Cubic MgSiF6 from first principles

This crystal was built from CaSiF6 (Fm-3m; itself a constructed crystal) by replacing Ca by Mg.

Structure relaxed by r2SCAN in our DFT code. Also run on that structure: RPA@r2SCAN (VASP). Relaxed separately: the hybrid HSE06 (VASP) and PBEsol (our DFT code).

Computing times, on virtual CPUs of a shared AMD EPYC server
Method | k-points | One run
r2SCAN (our DFT code) | 6×6×6 | 19 s on 1 CPU
PBEsol (our DFT code) | 6×6×6 | 12 s on 1 CPU
SCAN+rVV10 (VASP) | 6×6×6 | not given
DD-r2SCANH (VASP) | 3×3×3 | not given
HSE06 (VASP) | 3×3×3 | not given
RPA@r2SCAN (VASP) | n/a | not given
One run is the wall time to compute the 8-atom cell from scratch, at fixed geometry with those k-points, plus any analysis of its bands, orbitals and charges, which differs between methods. One run of DD-r2SCANH (VASP) leaves out the run for its permittivity. Semilocal runs correct the energies, forces and stresses of HSE06 (VASP) for a coarse k-mesh, and a single run's time leaves them out. The RPA's time for a cell covers about twenty starts of its program, on the primitive cell and several k-meshes, which count as one run.

The RPA's numerical error is about 5 meV per atom in a crystal with a clear gap and 15 in one without, or at times three times that, so it doesn't resolve smaller differences. The HSE06 k-mesh is coarse, which can put its gap about 0.05 eV off.

The crystal is cubic (Fm-3m). Its primitive cell in extended XYZ format, in Å:
8
Lattice="0 3.6575 3.6575 3.6575 0 3.6575 3.6575 3.6575 0" pbc="T T T"
F 1.971 3.658 3.658
F 5.344 3.658 3.658
F 3.658 1.971 3.658
F 3.658 5.344 3.658
F 3.658 3.658 1.971
F 3.658 3.658 5.344
Si 3.658 3.658 3.658
Mg 0 0 0

Mg has 6 F at 1.97 Å; Si has 6 F at 1.69 Å.

At 0 K, r2SCAN finds it unstable, with imaginary vibration at the zone centre (down to 57i cm⁻¹).

Property | r2SCAN | HSE06 | PBEsol | RPA@r2SCAN
Band gap (eV) | 8.56 | 9.95 | 7.47 | n/a
Formation energy (eV/atom) | −3.602 | −3.497 | −3.356 | −3.557
Volume per atom (Å³) | 12.23 | 12.30 | 12.41 | n/a
Mean static permittivity | 4.2 | n/a | 4.4 | n/a
Bulk modulus (GPa) | n/a | 94 | 88 | n/a
Harmonic-mean electron mass (m_e) | 0.580 | 0.568 | 0.569 | n/a
Mean electronic permittivity | 1.81 | n/a | 1.87 | n/a
Shear modulus (GPa) | n/a | 52 | 48 | n/a

In r2SCAN the gap is direct; the valence edge is mainly F p; the conduction edge is mainly Mg s and F s. The hybrid DD-r2SCANH in the program VASP disagrees on the band gap, giving 14.70 eV. The cohesive energies that follow leave out zero-point motion and spin-orbit coupling. Auxiliary-field quantum Monte Carlo (AFQMC, in our DFT code with VASP) gives a cohesive energy of 5.05 ± 0.08 eV/atom at the r2SCAN geometry, while PBEsol gives 5.19, r2SCAN gives 5.03, Hartree-Fock gives 3.79 and the RPA on Hartree-Fock's orbitals gives 4.83.